CsInSeTe (Pmm2)

This crystal was modelled from CsScSeTe (Pmm2; itself a randomly generated crystal) by replacing Sc by Bi, then replacing Bi by In.

PBE: plane-wave DFT (GPAW), gave the structure
PBE0: hybrid DFT (VASP), at the PBE geometry
PET-MAD-S 1.6: machine-learned potential, relaxed for itself
LAK: meta-GGA DFT (VASP), at the PBE geometry

Computing times, on virtual CPUs of a shared server
Method | k-points | One run
PBE (GPAW) | 6×6×4 | 1.7 min on 2 CPUs
LAK (VASP) | 6×6×4 | not given
PBE0 (VASP) | 4×4×2 | not given
PET-MAD-S 1.6 | n/a | under 1 s on 1 CPU
One run is the wall time to compute the 4-atom cell from scratch, at fixed geometry with those k-points, plus any analysis of its bands, orbitals and charges, which differs between methods.

A machine-learned potential finds that this structure, once disturbed, distorts and gains at least 104 meV per atom. Spin-orbit coupling is left out of the properties listed below, though the crystal holds Te.

Method | Band gap (eV) | Formation energy (eV/atom) | Volume per atom (Å³)
PBE | 0.02 | −0.678 | 44.51
PBE0 | 1.43 | n/a | n/a
PET-MAD-S 1.6 | n/a | −0.864 | 43.05
LAK | 0.31 | n/a | n/a

At 0 K, PET-MAD-S 1.6 finds it unstable against strain.

data_CsInSeTe
_symmetry_space_group_name_H-M 'Pmm2'
_symmetry_Int_Tables_number 25
_cell_length_a 4.367
_cell_length_b 4.625
_cell_length_c 8.814
_cell_angle_alpha 90
_cell_angle_beta 90
_cell_angle_gamma 90
loop_
_atom_site_label
_atom_site_fract_x
_atom_site_fract_y
_atom_site_fract_z
In1 0 0 0.9972
Se1 0.5 0 0.8219
Te1 0 0.5 0.1839
Cs1 0.5 0.5 0.5269

Cs has 2 Se at 3.48 and 2 Te at 3.73 Å; In has 2 Se at 2.67 and 2 Te at 2.84 Å.